Relaxed surfaces of Ba4Th3O10 (Pbca)

Miller indices refer to the conventional cell with roughly a = 6.4 Å, b = 6.4 Å, c = 31.6 Å. A slab's termination, or an adsorbate's site, needn't be the most stable one. Unless it was free, the lattice is the bulk crystal's, which may come from another functional.

A (001) slab (16 Ba, 40 O and 12 Th atoms), relaxed in r2SCAN:
68
Lattice="6.3762 0 0 0 6.4026 0 0 0 45.0623" pbc="T T F"
O 0.572 0.305 7.977
Ba 0.177 2.902 8.025
O 2.616 3.506 7.977
Ba 3.011 6.103 8.025
O 4.396 1.207 9.718
O 5.169 4.408 9.718
Th 3.223 3.183 10.114
Th 6.341 6.385 10.114
O 1.221 1.985 10.449
O 1.967 5.187 10.449
Ba 3.144 0.197 12.373
O 3.77 3.007 12.385
Ba 0.044 3.398 12.373
O 5.794 6.209 12.385
O 1.36 1.834 14.159
O 1.828 5.035 14.159
Th 3.181 3.2 14.63
Th 0.007 6.401 14.63
O 4.559 1.371 15.089
O 5.005 4.573 15.089
O 0.608 0.183 16.872
Ba 6.305 3.005 16.873
O 2.581 3.385 16.872
Ba 3.26 6.206 16.873
O 4.534 1.349 18.696
O 5.031 4.55 18.696
Th 0.018 0.006 19.127
Th 3.17 3.207 19.127
O 1.319 1.877 19.561
O 1.869 5.078 19.561
Ba 3.254 0.236 21.243
Ba 6.31 3.437 21.243
O 3.736 2.966 21.354
O 5.828 6.167 21.354
O 0.548 2.966 23.709
O 2.64 6.167 23.709
Ba 0.066 0.236 23.819
Ba 3.122 3.437 23.819
O 4.507 1.877 25.501
O 5.057 5.078 25.501
Th 3.206 0.006 25.936
Th 6.358 3.207 25.936
O 1.346 1.349 26.367
O 1.842 4.55 26.367
O 3.796 0.183 28.191
Ba 3.116 3.005 28.19
O 5.769 3.385 28.191
Ba 0.072 6.206 28.19
O 1.371 1.371 29.973
O 1.817 4.573 29.973
Th 6.369 3.2 30.433
Th 3.195 6.401 30.433
O 4.548 1.834 30.903
O 5.016 5.035 30.903
Ba 6.332 0.197 32.689
O 0.582 3.007 32.678
Ba 3.233 3.398 32.689
O 2.606 6.209 32.678
O 4.409 1.985 34.614
O 5.155 5.187 34.614
Th 0.035 3.183 34.949
Th 3.153 6.385 34.949
O 1.208 1.207 35.345
O 1.981 4.408 35.345
Ba 3.365 2.902 37.037
Ba 6.199 6.103 37.037
O 3.76 0.305 37.086
O 5.804 3.506 37.086

A (110) slab (48 Ba, 120 O and 36 Th atoms), relaxed in r2SCAN with the first 68 atoms held:
204
Lattice="9.036 0 0 0 31.6192 0 0 0 28.2113" pbc="T T F"
O 4.866 13.568 12.418
O 4.794 22.536 12.422
O 6.831 10.881 12.584
O 6.83 16.271 12.644
O 6.83 19.881 12.62
O 0.613 18.052 12.682
Ba 4.453 6.615 12.764
O 0.61 9.083 12.754
Ba 8.999 29.373 12.792
Ba 8.879 6.615 12.856
Ba 4.389 29.373 12.884
O 7.165 0.461 12.978
O 7.19 4.071 12.977
O 1.923 4.929 12.976
Th 0.04 11.311 12.984
Th 4.581 11.311 12.96
Th 0.056 15.81 12.976
Th 4.574 15.81 12.976
Th 0.072 20.308 12.969
Th 4.567 20.308 12.992
O 7.225 26.69 12.977
O 1.958 27.548 12.975
O 1.983 31.158 12.975
Ba 4.758 2.246 13.068
Ba 0.269 25.004 13.096
Ba 0.149 2.246 13.16
O 8.538 22.536 13.198
Ba 4.695 25.004 13.189
O 2.318 11.738 13.333
O 8.535 13.568 13.271
O 2.318 15.349 13.308
O 2.317 20.738 13.368
O 4.354 9.083 13.531
O 4.282 18.052 13.534
O 2.616 2.242 14.677
O 2.544 24.893 14.681
O 4.581 4.929 14.843
O 4.581 27.548 14.879
O 7.399 29.377 14.941
O 4.58 31.158 14.903
O 7.396 6.726 15.013
Ba 2.203 9.194 15.023
Ba 6.629 9.194 15.115
Ba 2.14 18.055 15.143
Ba 6.75 18.055 15.051
Th 2.324 0 15.235
Th 6.842 0 15.235
Th 2.332 4.499 15.219
Th 6.826 4.499 15.243
O 8.709 10.881 15.235
O 4.94 11.738 15.236
O 4.916 15.349 15.237
O 8.769 16.271 15.234
O 8.745 19.881 15.234
O 4.975 20.738 15.236
Th 6.858 27.12 15.228
Ba 2.509 13.564 15.327
Th 2.317 27.12 15.251
Ba 6.935 13.564 15.419
Ba 2.445 22.425 15.448
Ba 7.055 22.425 15.355
O 6.285 2.242 15.53
O 6.289 24.893 15.457
O 0.068 0.461 15.567
O 0.068 4.071 15.592
O 0.068 26.69 15.627
O 2.104 6.726 15.79
O 2.032 29.377 15.793
O 0.104 13.519 8.324
Ba 0.001 6.515 8.387
O 2.312 11.077 8.415
O 4.806 18.052 8.411
O 2.35 4.064 8.513
O 6.832 5.311 8.505
Th 0.07 11.295 8.499
Th 4.568 11.254 8.523
Th 0.067 15.76 8.528
Th 4.577 15.821 8.538
O 2.353 20.171 8.489
Th 4.602 20.328 8.516
Th 0.102 20.364 8.525
O 2.682 26.647 8.523
O 6.508 27.662 8.522
Ba 4.62 29.331 8.465
Ba 8.53 29.355 8.463
O 6.533 31.004 8.538
O 2.512 0.568 8.552
Ba 0.475 2.203 8.602
Ba 4.606 6.595 8.573
O 2.319 15.9 8.552
Ba 4.76 25.098 8.648
Ba 4.46 2.21 8.747
O 4.852 9.048 8.667
O 0.267 22.537 8.741
Ba 0.268 24.972 8.719
O 6.841 11.394 8.915
O 4.502 13.535 8.93
O 6.836 15.692 8.943
O 9.015 18.035 8.887
O 6.868 20.41 8.927
O 8.998 9.007 8.992
O 4.512 22.537 8.989
O 7.194 2.265 9.984
O 7.077 24.943 10.047
O 0.034 27.639 10.329
O 0.026 31.1 10.34
O 0.064 5.107 10.449
O 2.876 6.714 10.437
O 2.976 29.381 10.448
Ba 6.818 9.199 10.541
Ba 2.259 18.079 10.476
Ba 2.199 9.223 10.582
Ba 6.766 18.074 10.554
Th 6.822 0.05 10.678
Th 2.291 4.513 10.73
Th 6.88 4.493 10.651
O 4.206 11.046 10.692
O 0.36 11.617 10.673
Ba 2.427 13.574 10.7
Ba 6.91 13.562 10.671
O 0.302 15.398 10.694
O 4.29 16.171 10.695
O 4.301 19.932 10.686
O 0.422 20.437 10.704
Ba 2.456 22.355 10.685
Th 2.317 27.119 10.667
Th 6.828 27.108 10.73
Th 2.288 31.578 10.708
O 4.593 4.004 10.834
Ba 6.864 22.414 10.763
O 4.547 0.599 10.938
O 1.654 2.239 10.949
O 1.693 24.892 10.905
O 4.571 26.581 10.995
O 6.478 6.688 11.226
O 6.47 29.404 11.191
O 0.428 13.594 17.02
O 0.42 22.498 16.985
O 2.327 10.772 17.216
O 5.205 9.083 17.306
O 2.351 16.409 17.273
O 5.245 18.049 17.263
Ba 0.035 6.605 17.448
O 2.305 19.814 17.377
O 2.608 0.362 17.516
O 2.597 4.122 17.526
O 6.476 4.628 17.508
Ba 4.443 6.545 17.526
Th 0.071 11.298 17.481
Th 4.581 11.309 17.545
Th 4.61 15.768 17.503
Th 0.076 15.859 17.533
Th 4.607 20.323 17.482
O 2.692 26.856 17.52
O 6.538 27.427 17.538
Ba 4.472 29.383 17.511
Ba 9.025 29.372 17.54
O 6.596 31.208 17.517
Th 0.018 20.302 17.56
Ba 4.7 25.032 17.63
Ba 0.133 2.265 17.657
Ba 4.639 2.269 17.735
Ba 0.08 25.009 17.67
O 3.923 13.572 17.763
O 6.834 20.916 17.762
O 4.023 22.523 17.774
O 6.864 11.829 17.882
O 6.873 15.291 17.871
O 8.857 9.133 18.164
O 8.74 18.074 18.227
O 2.387 6.727 19.222
O 6.936 24.816 19.219
O 6.92 2.226 19.324
O 0.031 4.601 19.284
O 0.057 27.203 19.296
O 2.397 29.344 19.281
O 0.062 31.502 19.268
O 6.631 6.727 19.47
Ba 6.63 9.162 19.492
Ba 2.439 18.02 19.464
O 2.046 24.858 19.544
Ba 2.138 9.288 19.563
Ba 6.424 18.012 19.61
Ba 2.292 22.405 19.638
Th 2.321 0.011 19.673
O 4.579 0.09 19.66
O 4.545 4.361 19.722
Th 2.297 4.519 19.695
Th 6.796 4.555 19.687
O 4.216 10.838 19.688
O 0.391 11.853 19.689
Ba 2.278 13.521 19.746
Ba 7.405 13.545 19.748
O 0.365 15.194 19.673
O 4.386 16.378 19.659
O 4.548 19.874 19.698
O 0.067 21.121 19.706
Th 2.331 27.063 19.689
Th 6.828 27.105 19.713
Th 6.832 31.57 19.683
O 2.092 2.243 19.8
Ba 6.898 22.324 19.824
O 4.586 26.886 19.797
O 6.795 29.328 19.887

A (111) slab (48 Ba, 120 O and 36 Th atoms), relaxed in r2SCAN with the first 74 atoms held:
204
Lattice="9.036 0 0 4.4993 31.9404 0 0 0 29.0901" pbc="T T F"
Ba 2.398 11.804 12.173
O 9.415 13.596 12.245
O 6.482 29.567 12.242
O 4.232 14.51 12.373
Ba 11.249 16.302 12.444
O 11.665 30.479 12.375
Ba 6.639 16.289 12.535
Ba 4.758 0.293 12.717
Ba 0.149 0.28 12.809
O 7.19 2.113 12.886
O 4.208 18.083 12.883
O 1.923 2.962 13.005
Ba 4.453 4.662 13.034
O 9.474 18.932 13.007
O 7.044 23.123 13.045
Ba 8.879 4.648 13.126
O 9.646 7.106 13.374
Ba 11.555 20.585 13.363
O 6.831 8.91 13.46
Ba 6.945 20.572 13.455
O 9.08 25.724 13.616
O 4.866 11.593 13.675
O 10.788 23.013 13.814
Th 4.581 9.282 13.893
Th 9.076 9.279 13.916
Th 6.816 25.248 13.924
Th 11.358 25.251 13.901
O 11.899 27.526 13.936
O 4.354 6.996 14.143
O 4.567 24.769 14.236
O 9.08 29.294 14.151
O 2.616 0.062 14.31
O 2.318 9.653 14.322
O 6.83 14.237 14.281
O 8.535 11.472 14.519
Th 4.574 13.733 14.545
Th 9.092 13.733 14.545
Th 6.824 29.704 14.545
Th 11.342 29.704 14.545
O 9.649 15.994 14.571
O 2.318 13.23 14.809
O 6.83 17.814 14.768
O 6.532 27.405 14.781
O 4.581 2.698 14.854
O 4.794 20.471 14.947
O 4.568 30.113 14.939
Th 2.332 2.219 15.166
Th 6.826 2.216 15.189
Th 4.567 18.185 15.197
Th 9.108 18.188 15.174
O 10.785 31.881 15.154
O 7.396 4.453 15.276
O 4.282 15.874 15.415
O 9.104 1.743 15.474
Ba 2.203 6.895 15.635
O 11.353 18.557 15.63
Ba 6.629 6.882 15.727
O 8.538 20.361 15.717
O 2.104 4.344 16.046
Ba 9.305 22.818 15.964
O 8.709 8.535 16.084
Ba 4.695 22.805 16.056
O 7.225 24.505 16.085
O 4.94 9.384 16.207
O 10.994 25.354 16.204
Ba 8.999 27.187 16.281
Ba 4.389 27.174 16.373
Ba 2.509 11.178 16.555
Ba 6.935 11.165 16.646
O 4.916 12.957 16.718
O 11.019 28.928 16.715
O 8.769 13.87 16.845
O 7.165 29.84 16.848
Ba 6.75 15.663 16.917
O 8.889 15.408 8.083
O 7.014 31.395 8.11
Ba 10.874 16.909 8.27
Ba 7.036 17.022 8.303
Ba 0.471 0.862 8.437
Ba 4.386 1 8.491
O 2.501 2.892 8.496
O 8.841 18.689 8.466
O 4.889 19.692 8.624
O 6.711 4.01 8.672
Ba 8.941 5.177 8.682
Ba 4.464 5.224 8.793
Ba 7.022 21.121 8.932
Ba 11.552 21.223 9.035
O 4.812 7.637 9.333
O 2.279 9.581 9.304
O 11.606 23.637 9.401
Th 4.512 9.831 9.504
Th 9.082 9.863 9.472
Th 6.865 25.822 9.466
Th 11.397 25.806 9.499
O 4.61 26.048 9.516
O 7.005 0.666 9.556
O 9.145 12.048 9.596
O 6.754 23.578 9.644
O 8.934 7.521 9.659
O 7.178 28.028 9.691
O 4.509 30.362 9.737
O 6.793 9.941 9.92
O 2.323 14.888 9.944
O 4.991 16.556 9.91
O 9.137 25.67 9.893
Th 9.037 14.276 10.025
Th 6.832 30.25 10.024
O 4.329 12.049 10.239
Th 4.526 14.309 10.175
O 11.222 28.073 10.213
Th 11.373 30.337 10.151
O 11.334 18.405 10.307
O 9.073 3.372 10.428
O 9.318 21.104 10.405
O 9.134 30.778 10.402
O 6.739 14.14 10.538
Th 6.843 2.851 10.646
Th 4.562 18.821 10.646
O 1.833 0.615 10.721
Th 9.101 18.859 10.749
Th 2.295 2.89 10.752
O 2.893 5.11 10.803
O 8.732 16.542 10.846
O 4.596 2.382 10.871
O 6.816 19.238 11.029
Ba 2.172 7.538 11.244
Ba 6.761 7.503 11.195
O 3.957 20.983 11.236
Ba 4.709 23.52 11.354
Ba 9.117 23.468 11.444
O 6.579 4.913 11.604
O 4.159 9.334 11.626
O 11.72 25.435 11.649
O 9.387 9.9 11.684
O 6.577 25.926 11.693
Ba 4.538 27.738 11.789
Ba 8.951 27.736 11.844
Ba 6.97 11.792 11.954
Ba 11.213 15.675 17.136
Ba 4.697 31.671 17.246
Ba 9.109 31.669 17.302
O 2.57 1.541 17.397
O 6.464 2.032 17.441
O 8.796 17.567 17.406
O 4.989 18.133 17.464
O 11.605 22.554 17.486
Ba 9.067 3.999 17.646
Ba 4.439 3.947 17.736
Ba 6.976 19.929 17.846
O 5.191 6.484 17.854
Ba 11.423 19.964 17.895
O 2.332 8.229 18.061
O 9.452 10.925 18.244
O 4.552 25.085 18.219
Th 9.083 8.608 18.341
O 6.255 22.357 18.287
Th 6.853 24.576 18.338
Th 4.586 8.646 18.444
Th 11.341 24.616 18.444
O 7.315 26.852 18.369
O 2.409 13.327 18.553
O 8.865 6.363 18.685
O 9.111 24.095 18.662
O 4.513 28.629 18.688
O 6.85 9.062 18.783
Th 4.622 13.158 18.915
O 4.819 15.418 18.851
Th 11.311 29.071 18.94
O 11.461 31.334 18.877
O 6.825 12.578 19.146
Th 9.147 13.19 19.065
Th 6.815 29.157 19.067
O 9.047 1.797 19.197
O 4.157 10.911 19.18
O 11.391 17.526 19.17
O 2.394 3.889 19.446
O 9.25 19.946 19.431
O 9.138 29.045 19.353
O 6.47 31.38 19.4
O 9.039 15.419 19.494
O 11.179 26.801 19.534
O 4.538 1.419 19.574
Th 2.283 1.645 19.624
Th 6.787 1.661 19.591
Th 4.636 17.635 19.586
Th 9.102 17.603 19.619
O 6.578 3.83 19.689
O 6.869 17.886 19.786
O 4.336 19.83 19.757
Ba 6.632 6.244 20.055
Ba 2.126 6.346 20.158
Ba 4.684 22.243 20.297
Ba 9.243 22.29 20.408
O 11.473 23.457 20.418
O 4.259 7.775 20.466
O 9.343 8.777 20.624
O 6.647 24.574 20.594
Ba 4.762 26.467 20.599
Ba 8.677 26.605 20.653
Ba 2.112 10.445 20.787
Ba 7.31 10.558 20.82
O 9.295 12.059 21.007
O 6.633 28.012 20.98

A (010) slab (32 Ba, 80 O and 24 Th atoms), relaxed in r2SCAN:
136
Lattice="6.3762 0 0 0 31.6192 0 0 0 28.1323" pbc="T T F"
O 5.269 4.619 8.384
O 2.081 11.19 8.384
O 2.068 15.904 8.435
O 2.069 20.172 8.388
O 5.257 27.257 8.388
O 5.256 31.524 8.435
O 5.82 18.036 9.082
O 2.632 29.392 9.082
Ba 6.247 2.239 9.155
Ba 3.059 13.57 9.155
Th 3.312 4.539 9.275
Th 0.124 11.27 9.275
Th 0.115 15.857 9.312
Th 0.115 20.241 9.274
Th 3.303 27.188 9.274
Th 3.303 31.572 9.312
Ba 3.198 18.057 9.398
Ba 3.033 22.385 9.416
Ba 6.221 25.044 9.416
Ba 0.01 29.371 9.398
O 3.611 2.25 9.462
Ba 0.147 6.586 9.51
Ba 3.335 9.224 9.51
O 0.423 13.56 9.462
O 2.775 6.706 9.576
O 5.963 9.104 9.576
O 0.419 22.483 9.593
O 3.607 24.946 9.593
O 1.386 0.41 10.609
O 1.363 4.128 10.59
O 4.551 11.681 10.59
O 4.574 15.4 10.609
O 4.57 20.589 10.598
O 1.382 26.84 10.598
O 4.378 4.7 11.217
O 1.19 11.11 11.217
O 1.193 16.182 11.236
O 1.229 19.874 11.195
O 4.417 27.554 11.195
O 4.381 31.247 11.236
Ba 3.087 2.24 12.238
O 0.408 6.725 12.247
O 3.596 9.084 12.247
Ba 6.275 13.569 12.238
O 3.722 18.042 12.289
Ba 0.038 22.357 12.282
O 2.687 22.517 12.308
O 5.875 24.912 12.308
Ba 3.226 25.072 12.282
O 0.534 29.387 12.289
Th 6.335 4.478 12.452
Ba 3.04 6.564 12.488
Ba 6.228 9.246 12.488
Th 3.147 11.332 12.452
Th 3.178 15.817 12.452
Th 3.192 20.284 12.466
Th 0.004 27.144 12.466
Th 6.367 31.612 12.452
O 5.799 2.227 12.582
O 2.611 13.583 12.582
Ba 0 18.036 12.693
Ba 3.188 29.392 12.693
O 1.808 0.425 13.823
O 1.805 4.156 13.812
O 4.994 11.653 13.812
O 4.996 15.385 13.823
O 5.002 20.686 13.826
O 1.814 26.743 13.826
O 5.002 4.876 14.306
O 1.814 10.933 14.306
O 1.808 16.234 14.309
O 1.805 19.966 14.32
O 4.994 27.463 14.32
O 4.996 31.195 14.309
Ba 0 2.227 15.439
Ba 3.188 13.583 15.439
O 5.799 18.036 15.55
Ba 3.04 22.373 15.644
Ba 6.228 25.055 15.644
O 2.611 29.392 15.55
Th 3.178 0.007 15.68
Th 3.192 4.475 15.666
Th 0.004 11.335 15.666
Th 6.367 15.802 15.68
Th 6.335 20.288 15.68
Th 3.147 27.141 15.68
O 3.722 2.232 15.843
O 2.687 6.707 15.825
O 5.875 9.102 15.825
O 0.534 13.578 15.843
Ba 0.038 6.547 15.851
Ba 3.226 9.262 15.851
Ba 3.087 18.05 15.894
O 0.408 22.535 15.885
O 3.596 24.894 15.885
Ba 6.275 29.379 15.894
O 1.193 0.372 16.896
O 1.229 4.065 16.938
O 4.417 11.745 16.938
O 4.381 15.437 16.896
O 4.378 20.509 16.916
O 1.19 26.92 16.916
O 4.57 4.779 17.534
O 1.382 11.03 17.534
O 1.386 16.22 17.523
O 1.363 19.938 17.542
O 4.551 27.491 17.542
O 4.574 31.209 17.523
O 0.419 6.674 18.54
O 3.607 9.136 18.54
Ba 0.147 22.395 18.622
O 2.775 22.515 18.557
O 5.963 24.913 18.557
Ba 3.335 25.033 18.622
Ba 3.198 2.248 18.734
Ba 3.033 6.576 18.716
Ba 6.221 9.234 18.716
Ba 0.01 13.562 18.734
O 3.611 18.059 18.67
O 0.423 29.37 18.67
Th 0.115 0.047 18.821
Th 3.303 15.762 18.821
Th 0.115 4.432 18.858
Th 3.303 11.378 18.858
Th 3.312 20.349 18.857
Th 0.124 27.08 18.857
Ba 6.247 18.049 18.977
Ba 3.059 29.38 18.977
O 5.82 2.227 19.05
O 2.632 13.583 19.05
O 2.068 0.095 19.698
O 2.069 4.363 19.745
O 5.257 11.447 19.745
O 5.256 15.715 19.698
O 5.269 20.429 19.749
O 2.081 27 19.749

A (010) slab (48 Ba, 120 O and 36 Th atoms), relaxed in r2SCAN:
204
Lattice="6.3762 0 0 0 31.6192 0 0 0 34.5349" pbc="T T F"
O 5.277 4.612 8.426
O 2.089 11.198 8.426
O 2.076 15.915 8.43
O 2.086 20.174 8.389
O 5.274 27.255 8.389
O 5.264 31.514 8.43
O 5.824 18.049 9.059
O 2.636 29.38 9.059
Ba 6.255 2.239 9.152
Ba 3.067 13.57 9.152
Th 3.318 4.539 9.32
Th 0.13 11.271 9.32
Th 0.124 15.866 9.315
Th 0.127 20.241 9.264
Th 3.315 27.188 9.264
Th 3.312 31.563 9.315
Ba 3.211 18.04 9.394
Ba 3.047 22.382 9.393
Ba 6.235 25.047 9.393
Ba 0.023 29.389 9.394
O 3.619 2.234 9.468
Ba 0.155 6.594 9.523
Ba 3.343 9.216 9.523
O 0.431 13.576 9.468
O 2.768 6.703 9.559
O 5.956 9.107 9.559
O 0.442 22.489 9.576
O 3.63 24.94 9.576
O 1.39 0.377 10.609
O 1.358 4.098 10.596
O 4.546 11.712 10.596
O 4.578 15.432 10.609
O 4.592 20.617 10.606
O 1.404 26.812 10.606
O 1.203 16.221 11.236
O 1.231 19.889 11.19
O 4.419 27.54 11.19
O 4.391 31.207 11.236
O 4.352 4.686 11.28
O 1.164 11.124 11.28
Ba 3.09 2.226 12.237
Ba 6.278 13.584 12.237
O 0.398 6.698 12.253
O 3.586 9.112 12.253
O 3.74 18.056 12.305
Ba 0.034 22.351 12.262
Ba 3.223 25.078 12.262
O 0.552 29.373 12.305
O 2.685 22.524 12.363
O 5.873 24.905 12.363
Th 6.345 4.453 12.464
Th 3.157 11.356 12.464
Th 3.18 15.824 12.457
Th 3.192 20.283 12.455
Th 0.004 27.146 12.455
Th 6.368 31.605 12.457
O 5.787 2.202 12.571
Ba 3.029 6.601 12.553
Ba 6.217 9.208 12.553
O 2.599 13.608 12.571
Ba 0.011 18.051 12.714
Ba 3.199 29.378 12.714
O 1.812 4.038 13.815
O 5 11.772 13.815
O 1.788 0.426 13.852
O 4.976 15.384 13.852
O 4.96 20.758 13.863
O 1.772 26.671 13.863
O 1.831 16.271 14.321
O 1.809 19.966 14.313
O 4.997 27.462 14.313
O 5.02 31.158 14.321
O 5.118 4.812 14.394
O 1.929 10.998 14.394
O 2.643 6.72 15.379
O 5.831 9.089 15.379
Ba 0.057 2.247 15.467
Ba 3.245 13.563 15.467
O 5.776 18.07 15.505
Ba 3.114 22.398 15.467
Ba 6.302 25.031 15.467
O 2.588 29.359 15.505
Th 3.203 4.499 15.635
Th 0.015 11.311 15.635
Th 3.182 0 15.674
Th 6.37 15.809 15.674
Th 6.337 20.33 15.7
Th 3.149 27.098 15.7
Ba 0.066 6.62 15.825
Ba 3.254 9.189 15.825
O 3.777 2.239 15.882
O 0.589 13.571 15.882
Ba 3.104 18.07 15.869
O 0.544 22.56 15.876
O 3.732 24.869 15.876
Ba 6.292 29.359 15.869
O 1.367 0.475 17.044
O 1.352 4.092 17.015
O 4.54 11.718 17.015
O 4.555 15.335 17.044
O 4.493 20.785 17.017
O 1.305 26.643 17.017
O 4.493 4.976 17.518
O 1.305 10.834 17.518
O 1.367 16.285 17.49
O 1.352 19.902 17.519
O 4.54 27.527 17.519
O 4.555 31.144 17.49
Ba 3.104 2.26 18.666
O 0.544 6.75 18.659
O 3.732 9.059 18.659
Ba 6.292 13.55 18.666
O 3.777 18.048 18.653
Ba 0.066 22.43 18.71
Ba 3.254 24.999 18.71
O 0.589 29.38 18.653
Th 6.337 4.521 18.835
Th 3.149 11.289 18.835
Th 6.37 0 18.861
Th 3.182 15.81 18.861
Th 3.203 20.308 18.9
Th 0.015 27.12 18.9
O 5.776 2.26 19.03
O 2.588 13.549 19.03
Ba 3.114 6.589 19.068
Ba 6.302 9.221 19.068
Ba 0.057 18.057 19.068
Ba 3.245 29.372 19.068
O 2.643 22.53 19.156
O 5.831 24.899 19.156
O 5.118 20.621 20.14
O 1.929 26.807 20.14
O 1.831 0.461 20.214
O 1.809 4.157 20.222
O 4.997 11.653 20.222
O 5.02 15.348 20.214
O 4.96 4.948 20.672
O 1.772 10.861 20.672
O 1.788 16.235 20.683
O 1.812 19.847 20.72
O 5 27.581 20.72
O 4.976 31.193 20.683
Ba 0.011 2.241 21.821
Ba 3.199 13.568 21.821
O 5.787 18.011 21.963
Ba 3.029 22.411 21.982
Ba 6.217 25.018 21.982
O 2.599 29.418 21.963
Th 3.18 0.015 22.078
Th 3.192 4.473 22.08
Th 0.004 11.337 22.08
Th 6.368 15.795 22.078
Th 6.345 20.263 22.071
Th 3.157 27.166 22.071
O 3.74 2.246 22.23
O 2.685 6.714 22.172
O 5.873 9.095 22.172
O 0.552 13.563 22.23
Ba 0.034 6.541 22.273
Ba 3.223 9.268 22.273
Ba 3.09 18.036 22.298
O 0.398 22.508 22.282
O 3.586 24.921 22.282
Ba 6.278 29.393 22.298
O 1.203 0.412 23.299
O 1.231 4.079 23.345
O 4.419 11.731 23.345
O 4.391 15.398 23.299
O 4.352 20.495 23.255
O 1.164 26.933 23.255
O 4.592 4.807 23.929
O 1.404 11.002 23.929
O 1.39 16.187 23.926
O 1.358 19.907 23.938
O 4.546 27.521 23.938
O 4.578 31.242 23.926
O 0.442 6.679 24.959
O 3.63 9.13 24.959
Ba 0.155 22.403 25.012
O 2.768 22.512 24.976
O 5.956 24.917 24.976
Ba 3.343 25.026 25.012
Ba 3.211 2.23 25.141
Ba 3.047 6.572 25.142
Ba 6.235 9.238 25.142
Ba 0.023 13.579 25.141
O 3.619 18.043 25.067
O 0.431 29.386 25.067
Th 0.124 0.056 25.22
Th 3.312 15.754 25.22
Th 3.318 20.348 25.215
Th 0.13 27.08 25.215
Th 0.127 4.431 25.271
Th 3.315 11.378 25.271
Ba 6.255 18.049 25.383
Ba 3.067 29.38 25.383
O 5.824 2.239 25.476
O 2.636 13.57 25.476
O 2.076 0.106 26.104
O 2.086 4.364 26.146
O 5.274 11.445 26.146
O 5.264 15.704 26.104
O 5.277 20.422 26.109
O 2.089 27.007 26.109

A (100) slab (32 Ba, 80 O and 24 Th atoms), relaxed in r2SCAN:
136
Lattice="6.4026 0 0 0 31.6192 0 0 0 28.0856" pbc="T T F"
O 5.272 4.339 8.423
O 4.235 11.294 8.418
O 4.332 20.148 8.423
O 5.369 27.103 8.418
O 5.353 0.052 8.49
O 4.251 15.862 8.49
O 0.366 13.579 8.716
O 2.835 29.389 8.716
Ba 3.032 13.571 9.092
Ba 0.169 29.381 9.092
Ba 0.116 2.232 9.239
Ba 3.086 18.042 9.239
Th 3.314 4.517 9.332
Ba 6.186 6.601 9.278
O 3.576 6.74 9.315
Ba 2.971 9.244 9.35
Th 6.212 11.403 9.269
Th 6.232 15.734 9.32
Th 6.29 20.327 9.332
Ba 3.418 22.41 9.278
O 6.028 22.55 9.315
Ba 0.231 25.053 9.35
Th 3.392 27.213 9.269
Th 3.372 31.544 9.32
O 2.956 2.21 9.536
O 0.245 18.019 9.536
O 0.229 9.181 9.585
O 2.973 24.99 9.585
O 1.32 4.843 10.548
O 1.882 20.652 10.548
O 1.761 11.63 10.653
O 1.744 15.442 10.677
O 1.44 27.44 10.653
O 1.457 31.252 10.677
O 5.173 11.728 11.218
O 4.431 27.537 11.218
O 4.354 4.624 11.304
O 5.196 15.422 11.26
O 5.249 20.434 11.304
O 4.408 31.231 11.26
O 6.216 2.221 11.843
O 3.388 18.03 11.843
O 3.455 9.097 11.89
O 6.149 24.907 11.89
Ba 6.229 9.264 12.341
Ba 3.375 25.073 12.341
Th 3.205 11.31 12.449
Ba 0.251 13.568 12.433
Th 3.206 15.802 12.444
Th 6.399 27.12 12.449
Ba 2.95 29.378 12.433
Th 6.398 31.612 12.444
Ba 3.353 2.192 12.456
Th 6.4 4.457 12.451
Ba 2.998 6.604 12.461
Ba 6.251 18.001 12.456
Th 3.204 20.267 12.451
Ba 0.204 22.414 12.461
O 0.138 6.72 12.862
O 3.064 22.53 12.862
O 3.025 13.561 13.023
O 0.176 29.371 13.023
O 1.885 4.07 13.746
O 1.316 19.88 13.746
O 1.79 0.473 13.84
O 1.393 10.842 13.821
O 1.411 16.283 13.84
O 1.808 26.652 13.821
O 4.991 0.473 14.245
O 4.613 16.283 14.245
O 5.086 4.07 14.34
O 4.594 10.842 14.265
O 4.518 19.88 14.34
O 5.01 26.652 14.265
O 6.227 13.561 15.063
O 3.377 29.371 15.063
O 3.339 6.72 15.224
O 6.265 22.53 15.224
Ba 0.152 2.192 15.629
Th 3.199 4.457 15.634
Ba 6.199 6.604 15.625
Th 0.004 11.31 15.637
Th 0.005 15.802 15.642
Ba 3.05 18.001 15.629
Th 0.003 20.267 15.634
Ba 3.405 22.414 15.625
Th 3.198 27.12 15.637
Th 3.196 31.612 15.642
Ba 3.028 9.264 15.745
Ba 3.452 13.568 15.653
Ba 0.173 25.073 15.745
Ba 6.152 29.378 15.653
O 3.015 2.221 16.243
O 0.254 9.097 16.196
O 0.186 18.03 16.243
O 2.947 24.907 16.196
O 1.153 4.624 16.782
O 1.995 15.422 16.826
O 2.048 20.434 16.782
O 1.207 31.231 16.826
O 1.972 11.728 16.868
O 1.229 27.537 16.868
O 4.962 11.63 17.432
O 4.945 15.442 17.409
O 4.642 27.44 17.432
O 4.659 31.252 17.409
O 4.521 4.843 17.538
O 5.083 20.652 17.538
O 6.158 2.21 18.549
O 3.43 9.181 18.501
O 3.446 18.019 18.549
O 6.174 24.99 18.501
Ba 6.172 9.244 18.736
Ba 3.432 25.053 18.736
Ba 3.317 2.232 18.847
Th 0.113 4.517 18.753
Ba 2.985 6.601 18.807
O 0.374 6.74 18.77
Th 3.011 11.403 18.817
Th 3.031 15.734 18.766
Ba 6.287 18.042 18.847
Th 3.089 20.327 18.753
Ba 0.216 22.41 18.807
O 2.827 22.55 18.77
Th 0.19 27.213 18.817
Th 0.17 31.544 18.766
Ba 6.233 13.571 18.994
Ba 3.37 29.381 18.994
O 3.568 13.579 19.369
O 6.036 29.389 19.369
O 2.152 0.052 19.596
O 1.05 15.862 19.596
O 2.071 4.339 19.662
O 1.034 11.294 19.668
O 1.131 20.148 19.662
O 2.167 27.103 19.668
